Relaxed structures from a DFT study of the reaction Si-N + NH3 → Si-NH2 + H-N of one molecule with one Si-N bond in amorphous Hf2Si2O5N2

They can include metastable forms, forms that only their symmetry keeps from distorting, and reference structures, such as a clean host or a free molecule. Many lattices were held, and may come from another functional. Learned potentials proposed many of the starting structures, and made any amorphous part.

A cell of the film with the gas or its products, at a minimum along the reaction's path (3 H, 20 Hf, 21 N, 50 O and 20 Si atoms), relaxed in r2SCAN+rVV10:
114
Lattice="11.173 -0.1768 -0.0694 -0.1798 10.9036 -0.0753 -0.0705 -0.0753 11.4822" pbc="T T T"
O 7.591 0.96 0.335
O 3.346 8.655 0.301
O 4.829 5.026 0.438
O 9.63 6.106 0.48
N 5.753 7.52 0.63
Hf 9.794 8.263 0.719
O 0.683 4.603 0.935
O 4.163 0.235 0.988
O 10.311 10.178 1.047
N 6.579 3.375 1.138
Hf 3.793 6.681 1.126
Si 7.395 1.987 1.549
O 6.956 9.868 1.47
O 1.329 1.431 1.646
Si 6.734 8.26 1.77
Si 0.355 0.213 2.147
O 8.905 2.204 2.126
O 0.046 7.586 2.056
O 8.268 7.696 2.051
O 3.144 4.92 2.175
Hf 1.83 3.436 2.283
Hf 10.504 5.441 2.327
O 3.597 2.388 2.488
Hf 4.986 3.946 2.483
Hf 3.198 0.425 2.724
O 6.482 1.382 2.756
O 5.742 5.733 2.946
N 3.198 7.552 2.931
N 1.244 10.1 2.896
O 8.735 5.169 3.031
N 11.028 3.553 3.197
Si 9.949 2.272 3.321
O 10.744 0.777 3.38
N 6.217 8.282 3.414
Hf 1.333 8.049 3.609
N 4.318 9.989 3.635
Hf 6.373 10.611 3.643
Si 4.508 8.23 3.732
Hf 7.393 6.391 3.789
O 2.174 3.64 4.332
O 5.352 3.588 4.421
N 0.133 6.366 4.544
O 8.28 -0.12 4.613
O 10.73 8.74 4.673
O 9.333 2.324 4.834
N 2.665 0.848 4.857
Hf 0.591 10.716 4.972
Hf 0.159 4.285 5.347
O 8.764 6.993 5.268
O 4.356 7.892 5.345
Si 2.319 2.391 5.387
Si 10.343 7.347 5.429
O 1.967 9.211 5.362
O 5.672 0.718 5.523
Hf 3.793 10.121 5.636
Si 8.991 0.89 5.657
Si 5.659 4.392 5.752
N 6.768 5.696 5.752
O 0.793 2.43 5.967
N 10.375 0.192 6.298
O 4.343 5.334 6.342
O 3.268 2.925 6.588
O 1.736 5.106 6.621
O 7.924 1.376 6.773
Si 6.291 1.542 6.815
O 5.504 9.334 6.817
N 5.9 3.23 6.997
N 10.174 4.604 6.961
Hf 5.58 7.261 6.964
Si 3.163 4.459 7.05
Hf 8.425 5.865 7.15
N 10.312 7.314 7.196
O 3.538 -0.053 7.557
Si 10.773 0.328 7.919
O 7.576 7.731 7.889
Hf 0.594 6.102 7.973
O 1.193 0.354 8.245
O 5.901 0.854 8.231
O 7.963 3.963 8.354
O 6.175 5.678 8.375
Si 6.326 4.032 8.461
O 1.848 7.521 8.537
O 3.322 4.517 8.644
Hf 4.906 9.996 8.595
O 9.921 10.007 8.638
O 10.328 1.664 8.691
H 7.87 10.672 8.702
Si 2.66 0.451 8.85
Hf 9.955 3.537 8.824
O 4.915 7.861 8.826
Hf 9.387 8.197 8.907
O 3.186 1.904 9.282
O 9.08 6.097 9.372
H 7.352 1.017 9.552
N 0.44 4.831 9.569
N 7.973 0.217 9.689
Si 3.664 3.37 9.77
H 8.907 0.579 9.89
N 5.441 3.488 9.867
N 2.98 10.149 9.869
Hf 6.367 7.464 10.246
Hf 1.776 8.162 10.348
O 10.898 8.072 10.454
N 5.589 9.799 10.577
O 9.168 3.718 10.689
Si 8.803 5.264 10.774
N 8.071 8.669 10.772
O 7.147 5.418 10.9
O 2.593 3.687 10.974
Si 1.405 4.899 10.98
N 2.17 6.386 11.231
Si 7.142 10.233 11.218
Si 6.039 4.208 11.324
Si 3.998 9.956 11.27

A cell of the film with the gas or its products, at a minimum along the reaction's path (3 H, 20 Hf, 21 N, 50 O and 20 Si atoms), relaxed in r2SCAN+rVV10:
114
Lattice="11.173 -0.1768 -0.0694 -0.1798 10.9036 -0.0753 -0.0705 -0.0753 11.4822" pbc="T T T"
Si 7.109 10.111 -0.047
O 7.682 0.77 0.248
O 3.347 8.607 0.268
O 4.833 4.945 0.462
O 9.618 6.111 0.491
N 5.769 7.456 0.577
Hf 9.808 8.234 0.708
O 0.67 4.6 0.946
O 4.13 0.19 0.967
N 6.56 3.209 1.067
Hf 3.785 6.633 1.093
O 10.322 10.138 1.052
Si 7.435 1.853 1.468
O 1.338 1.396 1.637
O 6.866 9.754 1.577
Si 6.691 8.108 1.813
O 8.944 2.126 2.033
Si 0.373 0.174 2.141
O 0.044 7.573 2.059
O 8.261 7.653 2.051
O 3.166 4.88 2.168
Hf 1.839 3.409 2.257
Hf 10.503 5.42 2.33
O 3.609 2.341 2.479
Hf 5.002 3.882 2.459
Hf 3.208 0.375 2.722
O 6.559 1.238 2.696
O 5.812 5.647 2.91
N 3.187 7.503 2.908
N 1.256 10.066 2.898
O 8.749 5.111 3.062
N 11.037 3.523 3.167
Si 9.965 2.235 3.257
O 10.751 0.738 3.359
N 6.192 8.171 3.46
Hf 1.328 8.025 3.619
N 4.321 9.929 3.647
Hf 6.376 10.533 3.694
Hf 7.403 6.314 3.841
Si 4.477 8.166 3.751
O 2.195 3.626 4.302
O 5.37 3.553 4.416
O 8.12 10.722 4.546
N 0.113 6.342 4.561
O 10.734 8.726 4.677
N 2.699 0.811 4.838
O 9.345 2.29 4.766
Hf 0.597 10.719 4.98
Si 2.328 2.36 5.328
Hf 0.113 4.234 5.345
O 8.755 6.987 5.29
Si 10.335 7.345 5.446
O 4.29 7.829 5.359
O 1.96 9.194 5.374
O 5.707 0.685 5.531
Si 9.018 0.867 5.62
Hf 3.776 10.088 5.642
O 0.772 2.329 5.819
Si 5.635 4.351 5.762
N 6.74 5.668 5.808
N 10.369 0.149 6.299
O 4.297 5.274 6.33
O 3.222 2.871 6.577
O 1.671 5.024 6.623
O 7.967 1.466 6.689
Si 6.334 1.525 6.813
O 5.466 9.289 6.796
N 5.868 3.196 7.017
Si 3.111 4.404 7.038
N 10.119 4.578 6.959
Hf 5.518 7.226 6.973
Hf 8.431 5.891 7.189
N 10.282 7.344 7.23
O 3.646 0.016 7.553
Si 10.85 0.328 7.9
O 7.515 7.747 7.913
Hf 0.531 6.05 7.978
O 1.224 -0.021 8.15
O 6.097 0.791 8.244
O 7.898 4.096 8.364
O 10.95 1.817 8.483
Si 6.255 4.043 8.468
O 6.002 5.683 8.455
O 1.852 7.437 8.507
O 3.261 4.455 8.631
Hf 4.982 10.009 8.595
H 8.304 0.943 8.724
O 9.733 10.239 8.708
Si 2.647 0.362 8.803
Hf 9.864 3.386 8.813
O 4.928 7.877 8.852
Hf 9.344 8.349 8.889
O 3.05 1.847 9.28
N 8.513 1.646 9.427
O 8.911 6.264 9.447
N 0.332 4.849 9.588
H 7.611 1.912 9.815
Si 3.585 3.305 9.755
N 3.003 10.087 9.825
N 5.377 3.423 9.85
H 8.994 1.172 10.189
Hf 6.41 7.348 10.163
Hf 1.777 8.126 10.295
O 10.88 8.121 10.401
N 5.588 9.81 10.595
O 9.212 3.762 10.711
Si 8.793 5.281 10.771
N 8.05 8.746 10.771
O 7.122 5.325 10.912
O 2.534 3.661 10.967
Si 1.345 4.885 10.963
N 2.151 6.356 11.213
Si 3.98 9.917 11.245
Si 6.014 4.114 11.305

A cell of the film after the reaction (3 H, 20 Hf, 21 N, 50 O and 20 Si atoms), relaxed in r2SCAN+rVV10:
114
Lattice="11.173 -0.1768 -0.0694 -0.1798 10.9036 -0.0753 -0.0705 -0.0753 11.4822" pbc="T T T"
Si 6.965 -0.022 0.088
O 3.295 8.665 0.207
O 6.707 1.528 0.341
O 9.71 6.094 0.376
Hf 9.887 8.202 0.538
N 5.75 7.771 0.833
O 0.69 4.622 0.864
O 10.451 10.131 0.855
O 4.011 0.247 0.96
Hf 3.761 6.793 1.084
N 6.312 3.831 1.31
O 1.307 1.452 1.588
Si 7.09 2.377 1.647
O 6.936 10.207 1.559
Si 6.829 8.528 1.834
O 0.101 7.586 1.947
O 8.377 8.006 1.919
O 8.688 2.32 2.017
O 3.212 4.927 1.957
Si 0.336 0.216 2.06
Hf 1.799 3.423 2.14
Hf 10.487 5.464 2.259
O 3.557 2.389 2.462
Hf 3.172 0.428 2.744
Hf 4.83 4.005 2.764
O 6.333 1.704 2.923
O 8.653 5.306 2.866
N 3.221 7.645 2.91
N 1.203 10.148 2.898
N 10.986 3.541 3.046
Si 9.855 2.296 3.144
O 5.518 5.846 3.134
O 10.581 0.784 3.165
Hf 1.324 8.063 3.539
N 6.338 8.412 3.477
N 4.353 10.03 3.644
Si 4.594 8.255 3.709
Hf 6.5 -0.057 3.807
Hf 7.31 6.427 3.786
O 2.198 3.665 4.204
N 0.13 6.332 4.405
O 8.284 -0.015 4.564
O 5.239 3.51 4.604
O 10.756 8.719 4.631
O 9.361 2.392 4.708
N 2.701 0.848 4.84
Hf 0.616 10.724 4.953
O 8.786 6.905 5.147
Hf 0.132 4.235 5.236
Si 2.351 2.416 5.286
Si 10.354 7.295 5.323
O 4.425 7.889 5.31
O 1.975 9.224 5.361
O 5.723 0.733 5.615
Si 9.032 0.984 5.59
N 6.778 5.605 5.728
Hf 3.806 10.08 5.651
O 0.798 2.392 5.781
Si 5.631 4.36 5.877
N 10.386 0.24 6.227
O 4.337 5.348 6.398
O 3.225 2.948 6.536
O 1.705 5.079 6.553
O 8.005 1.547 6.699
O 5.468 9.321 6.843
Si 6.386 1.549 6.906
N 10.188 4.469 6.867
Si 3.126 4.466 7.047
Hf 8.477 5.737 7.03
Hf 5.637 7.249 7.011
N 5.847 3.187 7.112
N 10.341 7.21 7.061
O 3.641 0.06 7.539
O 7.617 7.604 7.607
Si 10.717 0.261 7.874
Hf 0.558 6.021 7.936
O 1.164 0.207 8.156
O 6.185 0.783 8.322
O 7.95 3.938 8.357
O 6.097 5.64 8.428
O 1.915 7.388 8.399
Si 6.318 4.007 8.54
O 9.715 9.963 8.473
O 3.3 4.476 8.636
Hf 4.972 10.046 8.623
O 10.375 1.587 8.704
Hf 9.344 8.101 8.718
Si 2.63 0.441 8.773
Hf 9.963 3.455 8.791
O 5.013 7.926 8.888
O 9.279 5.928 9.187
O 3.085 1.9 9.277
N 0.495 4.703 9.507
H 8.345 0.261 9.8
Si 3.655 3.34 9.763
N 2.956 10.137 9.783
N 5.423 3.433 9.939
Hf 1.799 8.139 10.169
O 10.951 8.086 10.222
Hf 6.183 7.23 10.425
N 8.142 8.029 10.518
H 8.064 9.095 10.507
N 8.373 -0.156 10.73
O 9.234 3.682 10.667
Si 8.9 5.242 10.658
N 5.532 9.958 10.653
O 7.258 5.363 10.837
Si 1.428 4.906 10.917
O 2.663 3.718 11.014
H 9.224 0.137 11.202
O 4.87 5.614 11.208
N 2.117 6.422 11.178
Si 3.9 9.998 11.226
Si 5.938 4.396 11.285

A cell of the film with the gas or its products, at a minimum along the reaction's path (3 H, 20 Hf, 21 N, 50 O and 20 Si atoms), relaxed in r2SCAN+rVV10:
114
Lattice="11.173 -0.1768 -0.0694 -0.1798 10.9036 -0.0753 -0.0705 -0.0753 11.4822" pbc="T T T"
Si 7.142 10.223 -0.107
H 3.422 1.472 -0.033
O 7.742 0.887 0.14
O 3.396 8.558 0.178
O 4.82 4.967 0.42
H 4.725 2.305 0.459
O 9.652 6.15 0.456
N 5.794 7.529 0.535
Hf 9.813 8.298 0.673
O 0.618 4.664 0.949
N 6.541 3.257 1.053
Hf 3.805 6.668 1.066
O 10.33 10.188 1.057
O 4.123 -0.023 1.167
Si 7.488 1.921 1.408
O 6.924 9.848 1.522
O 1.35 1.45 1.627
Si 6.716 8.208 1.757
O 8.98 2.214 2.007
O 0.044 7.64 2.036
O 8.275 7.715 2.01
Si 0.369 0.241 2.145
Hf 1.826 3.469 2.235
O 3.158 4.939 2.172
Hf 10.505 5.488 2.321
O 3.626 2.388 2.416
Hf 5.005 3.975 2.469
O 6.621 1.287 2.644
Hf 3.186 0.444 2.83
O 5.808 5.745 2.856
N 3.217 7.588 2.867
N 1.249 10.134 2.911
O 8.736 5.181 3.016
N 11.029 3.595 3.195
Si 9.953 2.305 3.277
O 10.76 0.814 3.367
N 6.208 8.273 3.404
Hf 1.351 8.081 3.583
Si 4.5 8.248 3.727
N 4.328 10.006 3.703
Hf 6.38 10.609 3.681
Hf 7.409 6.403 3.795
O 2.184 3.62 4.279
O 5.323 3.658 4.413
N 0.162 6.426 4.543
O 10.711 8.782 4.633
O 8.285 -0.157 4.654
O 9.285 2.318 4.765
N 2.65 0.86 4.919
Hf 0.576 10.724 4.99
Hf 0.194 4.345 5.34
O 8.781 7.019 5.253
O 4.337 7.874 5.331
Si 2.325 2.429 5.398
Si 10.35 7.402 5.418
O 1.953 9.202 5.363
O 5.708 0.745 5.544
Si 8.996 0.908 5.645
N 6.754 5.738 5.74
Hf 3.772 10.106 5.68
Si 5.647 4.423 5.766
O 0.808 2.511 5.992
N 10.395 0.242 6.298
O 4.364 5.359 6.445
O 3.324 2.977 6.54
O 1.766 5.126 6.639
O 7.973 1.439 6.774
Si 6.342 1.565 6.84
O 5.433 9.355 6.823
N 10.188 4.707 6.925
N 5.95 3.258 6.981
Hf 5.563 7.296 6.963
Si 3.172 4.46 7.139
Hf 8.407 5.947 7.152
N 10.322 7.439 7.196
O 3.499 -0.062 7.594
O 7.561 7.83 7.792
Hf 0.6 6.197 7.923
Si 10.699 0.354 7.95
O 1.052 -0.017 8.324
O 5.966 0.871 8.263
O 8.013 4.064 8.297
Si 6.367 4.077 8.434
O 6.255 5.749 8.37
O 1.924 7.555 8.504
O 10.646 1.799 8.634
Hf 4.923 10.062 8.623
O 3.289 4.458 8.727
O 9.488 10.295 8.654
Si 2.524 0.403 8.83
Hf 9.981 3.574 8.761
Hf 9.325 8.399 8.837
O 5.016 7.911 8.879
O 2.808 1.966 9.055
O 8.829 6.336 9.447
N 0.323 5.025 9.561
N 5.472 3.552 9.775
Si 3.581 3.224 9.863
N 2.96 10.216 9.925
Hf 6.507 7.345 10.155
Hf 1.76 8.187 10.306
O 10.863 8.193 10.363
H 4.806 1.332 10.629
O 9.192 3.783 10.62
N 5.568 9.995 10.604
N 8.038 8.804 10.737
Si 8.807 5.316 10.757
O 2.404 3.715 10.97
Si 1.308 4.968 10.967
O 7.153 5.384 10.964
N 4.137 1.946 11.105
N 2.108 6.423 11.245
Si 6.038 4.17 11.263
Si 3.998 9.901 11.285

A cell of the film with the gas or its products, at a minimum along the reaction's path (3 H, 20 Hf, 21 N, 50 O and 20 Si atoms), relaxed in r2SCAN+rVV10:
114
Lattice="11.173 -0.1768 -0.0694 -0.1798 10.9036 -0.0753 -0.0705 -0.0753 11.4822" pbc="T T T"
Si 7.093 10.222 -0.087
O 7.667 0.893 0.16
O 4.871 4.942 0.219
O 3.354 8.564 0.265
O 9.72 6.192 0.43
N 5.753 7.536 0.602
Hf 9.785 8.326 0.69
O 4.117 0.065 1.126
N 6.608 3.306 1.145
O 0.534 4.752 1.051
Hf 3.836 6.614 1.076
O 10.293 10.219 1.08
Si 7.501 1.925 1.452
O 1.302 1.487 1.639
O 6.891 9.851 1.552
Si 6.702 8.21 1.797
O 9.022 2.179 1.997
O 8.258 7.704 2.02
O 3.193 4.878 2.089
O 0.021 7.68 2.06
Si 0.346 0.265 2.156
Hf 1.799 3.467 2.239
Hf 10.467 5.537 2.377
O 3.591 2.381 2.456
Hf 5.009 3.905 2.465
O 6.63 1.299 2.69
Hf 3.179 0.435 2.822
O 5.753 5.726 2.799
N 3.222 7.535 2.891
N 1.249 10.154 2.889
O 8.683 5.162 2.998
Si 9.938 2.315 3.315
N 11.015 3.615 3.263
O 10.763 0.824 3.404
N 6.195 8.251 3.44
Hf 1.37 8.112 3.565
N 4.294 9.976 3.722
Hf 6.343 10.596 3.693
Hf 7.346 6.361 3.796
Si 4.485 8.214 3.767
O 2.238 3.659 4.312
O 5.309 3.685 4.438
N 0.217 6.473 4.552
O 10.698 8.824 4.588
O 8.05 10.652 4.616
O 9.163 2.255 4.737
N 2.652 0.865 4.905
Hf 0.555 10.756 4.99
O 8.82 7.002 5.167
Hf 0.335 4.412 5.346
Si 2.343 2.426 5.406
Si 10.37 7.453 5.389
O 4.344 7.841 5.371
O 1.933 9.217 5.366
O 5.665 0.743 5.555
Si 8.942 0.86 5.63
Hf 3.732 10.131 5.706
Si 5.652 4.417 5.81
N 6.739 5.751 5.769
O 0.812 2.501 5.964
N 10.357 0.229 6.279
O 3.332 2.887 6.603
O 4.387 5.292 6.6
O 7.943 1.374 6.789
Si 6.323 1.546 6.848
O 1.861 5.066 6.824
N 10.319 4.774 6.875
O 5.33 9.375 6.891
N 5.988 3.246 7.011
Hf 5.555 7.297 7.029
Hf 8.5 6.015 7.063
N 10.318 7.5 7.159
Si 3.243 4.335 7.295
O 3.358 -0.016 7.64
O 7.536 7.811 7.759
Si 10.57 0.302 7.944
Hf 0.619 6.253 7.926
O 8.175 4.162 8.004
O 5.917 0.873 8.269
O 0.664 10.632 8.28
Si 6.58 4.092 8.39
O 6.217 5.702 8.511
O 10.57 1.766 8.596
O 1.933 7.591 8.552
O 9.261 10.323 8.612
Hf 10.039 3.598 8.691
Hf 4.82 10.111 8.671
Hf 9.294 8.42 8.841
Si 2.292 0.241 8.866
O 3.403 4.123 8.894
O 4.951 7.908 8.899
O 2.135 1.816 9.174
O 8.91 6.349 9.374
N 0.338 5.075 9.562
H 6.195 2.342 9.829
N 6.301 3.354 9.854
Si 3.01 2.936 9.969
N 2.865 10.139 9.953
Hf 6.418 7.404 10.227
Hf 1.73 8.172 10.369
O 10.833 8.238 10.372
O 9.199 3.85 10.508
N 5.533 9.887 10.619
N 4.153 1.941 10.73
Si 8.866 5.39 10.715
N 8.009 8.807 10.764
Si 1.186 5.019 11.047
O 2.068 3.602 11.12
O 7.244 5.52 11.061
H 4.901 2.284 11.318
Si 6.223 4.209 11.315
N 2.114 6.39 11.278
Si 3.947 9.9 11.307
H 3.609 1.366 11.379

A cell of the film after the reaction (3 H, 20 Hf, 21 N, 50 O and 20 Si atoms), relaxed in r2SCAN+rVV10:
114
Lattice="11.173 -0.1768 -0.0694 -0.1798 10.9036 -0.0753 -0.0705 -0.0753 11.4822" pbc="T T T"
Si 7.023 10.216 -0.088
O 7.579 0.919 0.157
H 4.012 1.828 0.181
O 3.285 8.624 0.309
O 9.79 6.214 0.392
N 5.692 7.646 0.711
Hf 9.747 8.345 0.662
O 4.01 0.188 1.088
N 6.523 3.388 1.121
O 0.574 4.793 1.061
Hf 3.838 6.615 1.062
O 10.251 10.241 1.055
Si 7.397 1.977 1.433
O 1.232 1.525 1.633
O 6.891 9.908 1.587
O 3.349 4.743 1.863
Si 6.707 8.272 1.853
O 8.908 2.205 2.024
O -0.001 7.715 2.042
O 8.245 7.713 2.018
Si 0.287 0.291 2.147
Hf 1.792 3.453 2.208
Hf 10.46 5.56 2.358
O 3.538 2.339 2.529
Hf 5.034 3.768 2.572
O 6.479 1.39 2.678
Hf 3.13 0.398 2.842
O 5.721 5.643 2.778
O 8.668 5.162 2.948
N 3.199 7.475 2.897
N 1.187 10.173 2.881
N 10.989 3.618 3.239
Si 9.878 2.341 3.311
O 10.696 0.842 3.392
Hf 1.342 8.116 3.545
N 6.19 8.24 3.483
N 4.259 9.941 3.697
Hf 6.283 10.647 3.683
Hf 7.315 6.322 3.772
Si 4.467 8.174 3.766
O 2.24 3.685 4.274
O 5.321 3.596 4.513
N 0.198 6.493 4.513
O 10.656 8.835 4.568
O 8.01 10.701 4.557
O 9.117 2.286 4.749
N 2.62 0.855 4.914
Hf 0.517 10.758 4.981
O 8.804 6.968 5.131
Hf 0.345 4.444 5.312
O 1.895 9.204 5.343
Si 2.332 2.436 5.377
Si 10.337 7.462 5.368
O 4.315 7.819 5.372
O 5.615 0.702 5.562
Si 8.901 0.874 5.617
N 6.746 5.699 5.748
Hf 3.711 10.075 5.705
O 0.804 2.534 5.935
Si 5.665 4.375 5.854
N 10.319 0.246 6.259
O 3.321 2.912 6.568
O 4.412 5.282 6.612
O 7.885 1.3 6.798
N 10.358 4.794 6.843
O 1.876 5.122 6.78
Si 6.268 1.485 6.878
O 5.315 9.319 6.896
N 5.981 3.191 7.041
Hf 8.514 5.978 7.033
Hf 5.578 7.257 7.033
N 10.294 7.509 7.133
Si 3.228 4.354 7.273
O 3.337 -0.095 7.619
O 7.532 7.772 7.68
Si 10.541 0.292 7.925
O 8.244 4.077 7.912
Hf 0.626 6.306 7.895
O 0.646 10.642 8.233
O 5.83 0.81 8.289
Si 6.67 4.018 8.37
O 6.298 5.62 8.485
O 10.567 1.751 8.59
O 1.926 7.644 8.559
O 9.241 10.303 8.593
Hf 10.105 3.606 8.652
Hf 4.774 10.003 8.69
Si 2.273 0.231 8.828
Hf 9.194 8.398 8.837
O 3.368 4.141 8.866
O 4.975 7.835 8.928
O 2.196 1.814 9.102
O 8.956 6.29 9.316
N 0.37 5.122 9.531
Si 2.983 2.96 9.946
N 6.51 3.307 9.855
N 2.822 10.156 9.942
H 6.851 2.36 9.997
H 4.987 1.831 10.377
Hf 6.272 7.166 10.364
Hf 1.685 8.192 10.385
O 10.785 8.259 10.351
O 9.29 3.835 10.479
Si 8.946 5.376 10.689
N 5.437 9.998 10.652
N 7.913 8.765 10.763
N 4.235 2.308 10.857
Si 1.19 5.041 11.028
O 1.994 3.576 11.078
O 4.969 5.309 11.131
O 7.367 5.495 11.137
Si 6.197 4.241 11.233
N 2.117 6.41 11.268
Si 3.863 9.966 11.323

A cell of the film with the gas or its products, at a minimum along the reaction's path (3 H, 20 Hf, 21 N, 50 O and 20 Si atoms), relaxed in r2SCAN+rVV10:
114
Lattice="11.4538 0.45 -0.1206 0.4542 11.0337 -0.2322 -0.1188 -0.2239 11.1051" pbc="T T T"
O 10.455 7.382 -0.199
O 4.449 9.856 -0.189
O 2.023 6.791 -0.126
N 7.521 10.04 -0.115
Hf 5.415 0.25 -0.033
Si 10.468 0.785 0.018
N 7.805 6.594 0.015
N 4.654 6.976 0.21
Si 7.738 4.904 0.5
Hf 3.169 8.377 0.676
O 9.567 1.866 0.85
Hf 10.938 3.902 0.841
Si 6.235 6.83 0.84
Hf 2.358 0.933 0.864
O 0.762 8.594 1.028
O 0.318 0.206 1.12
O 4.281 1.351 1.31
O 3.042 4.288 1.363
O 8.928 4.31 1.44
O 0.214 5.095 1.549
N 6.38 5.228 1.495
Si 7.401 9.483 1.483
O 6.607 8.103 1.79
Hf 11.333 7.43 1.858
N 2.858 10.239 1.852
O 6.307 10.642 1.889
O 6.742 2.594 2.163
O 8.823 9.516 2.198
O 1.851 2.222 2.612
Hf 0.836 9.976 2.599
Hf 8.695 2.317 2.684
Si 2.881 3.553 2.772
O 1.736 7.042 2.782
O 10.63 3.511 2.98
O 4.213 8.419 3.034
Hf 5.568 1.228 3.206
O 4.378 3.082 3.295
Hf 6.12 4.31 3.27
O 11.034 9.087 3.287
Si 3.647 9.972 3.306
N 10.53 0.856 3.606
O 7.695 0.834 3.724
O 10.93 6.483 3.85
O 5.081 5.904 3.904
Hf 9.452 10.278 3.96
N 8.102 3.853 4.098
N 2.204 4.404 4.103
Hf 0.332 1.899 4.2
N 4.169 0.097 4.314
Si 4.577 7.383 4.315
Hf 9.853 4.87 4.43
N 2.225 9.99 4.388
Hf 1.479 6.324 4.556
O 8.259 8.951 4.814
O 5.756 8.12 5.096
O 6.041 2.682 5.169
N 3.159 7.411 5.256
O 2.039 2.208 5.624
N 10.72 3.351 5.596
Si 2.508 3.821 5.651
Si 2.353 8.843 5.718
Si 7.06 8.68 5.831
Hf 3.059 0.412 5.969
O 0.882 8.046 5.995
O 10.381 10.219 5.996
O 8.77 5.327 6.118
Hf 7.993 3.073 6.173
O 3.976 3.906 6.314
Si 5.16 2.853 6.544
O 1.702 5.007 6.489
O 6.62 10.052 6.535
O 8.106 1.135 6.559
O 10.066 7.533 6.702
Si 10.972 8.865 6.737
O 7.469 7.516 6.92
N 2.94 9.871 6.923
O 4.522 1.398 6.957
Si 8.793 6.6 7.164
Si 10.905 3.445 7.296
N 6.378 3.114 7.689
H 4.047 7.14 7.732
O 11.279 4.91 7.837
Hf 9.631 0.529 7.903
N 9.344 3.058 7.908
Hf 6.375 0.543 7.96
O 0.64 2.021 8.034
H 5.481 7.869 8.012
Si 1.236 5.225 8.114
O 11.169 9.53 8.21
O 0.881 6.747 8.442
N 4.546 7.729 8.405
N 8.856 5.862 8.692
N 8.544 10.95 8.704
O 5.465 10.529 8.837
Hf 3.551 9.836 8.918
O 2.311 4.587 9.088
Si 8.959 4.179 9.168
H 4.685 7.202 9.28
O 8.81 8.33 9.299
Si 6.115 3.234 9.444
N 10.8 1.048 9.587
Si 0.838 1.412 9.585
O 5.926 1.641 9.848
N 2.286 0.582 9.852
O 4.85 4.089 9.903
Si 8.68 9.817 9.938
Hf 0.417 7.879 10.031
O 2.139 8.875 10.018
N 7.573 3.785 10.117
Si 8.902 6.895 10.075
O 10.166 4.249 10.229
O 10.132 10.087 10.732
Hf 3.322 5.069 10.807
O 0.915 2.312 11.017

A cell of the film with the gas or its products, at a minimum along the reaction's path (3 H, 20 Hf, 21 N, 50 O and 20 Si atoms), relaxed in r2SCAN+rVV10:
114
Lattice="11.4538 0.45 -0.1206 0.4542 11.0337 -0.2322 -0.1188 -0.2239 11.1051" pbc="T T T"
O 10.193 10.563 -0.301
N 7.616 10.098 -0.068
Si 10.48 0.958 0.012
O 0.97 2.609 -0.047
O 9.271 7.303 0.293
N 4.423 6.842 0.358
Si 7.565 4.737 0.487
Hf 2.978 8.219 0.74
O 9.658 2.087 0.845
Hf 10.891 4.149 0.827
O 11.691 8.921 0.811
Hf 2.299 0.948 0.908
Si 5.989 6.667 0.913
O 0.318 0.204 1.1
O 4.297 1.217 1.294
O 2.922 4.204 1.251
O 11.426 5.921 1.347
O 8.876 4.453 1.399
Si 7.444 9.365 1.452
N 6.307 5.117 1.588
O 6.691 7.936 1.64
Hf 10.499 7.634 1.823
N 2.794 10.192 1.803
O 6.3 10.455 1.921
O 6.742 2.571 2.161
O 8.879 9.267 2.2
Hf 0.781 9.852 2.512
O 1.869 2.196 2.613
O 1.842 7.453 2.552
Hf 8.694 2.301 2.663
Si 2.868 3.555 2.714
O 10.665 3.544 2.932
O 4.276 8.439 3.004
Hf 5.551 1.138 3.098
O 4.355 3.067 3.227
Si 3.616 9.953 3.262
Hf 6.091 4.25 3.387
O 11.001 9.059 3.388
N 10.499 0.806 3.518
O 7.686 0.761 3.613
O 10.775 6.512 3.813
O 5.125 5.924 3.927
N 2.19 4.511 3.965
Hf 9.426 10.279 3.987
Hf 0.31 1.845 4.137
N 8.125 3.796 4.094
Hf 1.403 6.492 4.154
N 4.116 0.119 4.254
Si 4.534 7.388 4.302
Hf 9.878 4.828 4.423
N 2.199 9.993 4.362
O 8.111 8.984 4.675
O 6.018 2.7 5.15
N 3.062 7.379 5.139
O 5.606 8.194 5.155
O 2.034 2.257 5.505
Si 2.462 3.907 5.534
N 10.73 3.264 5.566
Si 2.323 8.812 5.692
Si 7.006 8.635 5.771
Hf 2.987 0.409 5.903
O 0.831 8.058 5.902
O 10.277 10.193 5.95
O 8.821 5.237 6.115
Hf 7.969 3.063 6.179
O 3.932 3.905 6.225
O 1.631 5.046 6.37
O 8.077 1.123 6.524
Si 5.097 2.837 6.507
O 6.677 9.965 6.603
O 7.494 7.386 6.677
O 10.038 7.542 6.708
Si 10.955 8.865 6.683
O 4.481 1.363 6.889
N 2.934 9.825 6.916
Si 8.796 6.54 7.115
Si 10.876 3.47 7.261
N 6.306 3.058 7.68
O 11.187 4.983 7.719
Hf 6.316 0.5 7.949
Hf 9.601 0.523 7.884
N 9.317 3.076 7.884
O 0.664 2.146 8.05
Si 1.168 5.276 7.966
O 11.24 9.651 8.093
O 0.812 6.792 8.35
H 6.958 8.622 8.495
N 8.703 5.881 8.681
N 8.513 10.894 8.66
O 5.339 10.481 8.794
O 2.225 4.609 8.956
Hf 3.359 9.947 8.972
Si 8.909 4.199 9.156
N 6.921 7.937 9.236
Si 6.057 3.136 9.43
O 9.419 8.374 9.434
N 10.78 1.137 9.549
Si 0.789 1.535 9.596
O 5.83 1.551 9.837
H 6.06 8.05 9.757
N 2.24 0.675 9.875
O 4.826 4.057 9.914
H 6.459 5.743 9.931
Si 8.28 7.076 9.926
Hf 0.288 7.901 9.933
Si 8.774 9.832 9.95
N 7.559 3.603 10.111
O 1.94 8.961 10.074
O 10.163 4.278 10.154
Hf 3.177 5.016 10.702
N 7.026 6.042 10.731
O 1.766 6.565 10.837
O 4.285 9.466 10.826
Hf 5.715 10.902 10.805
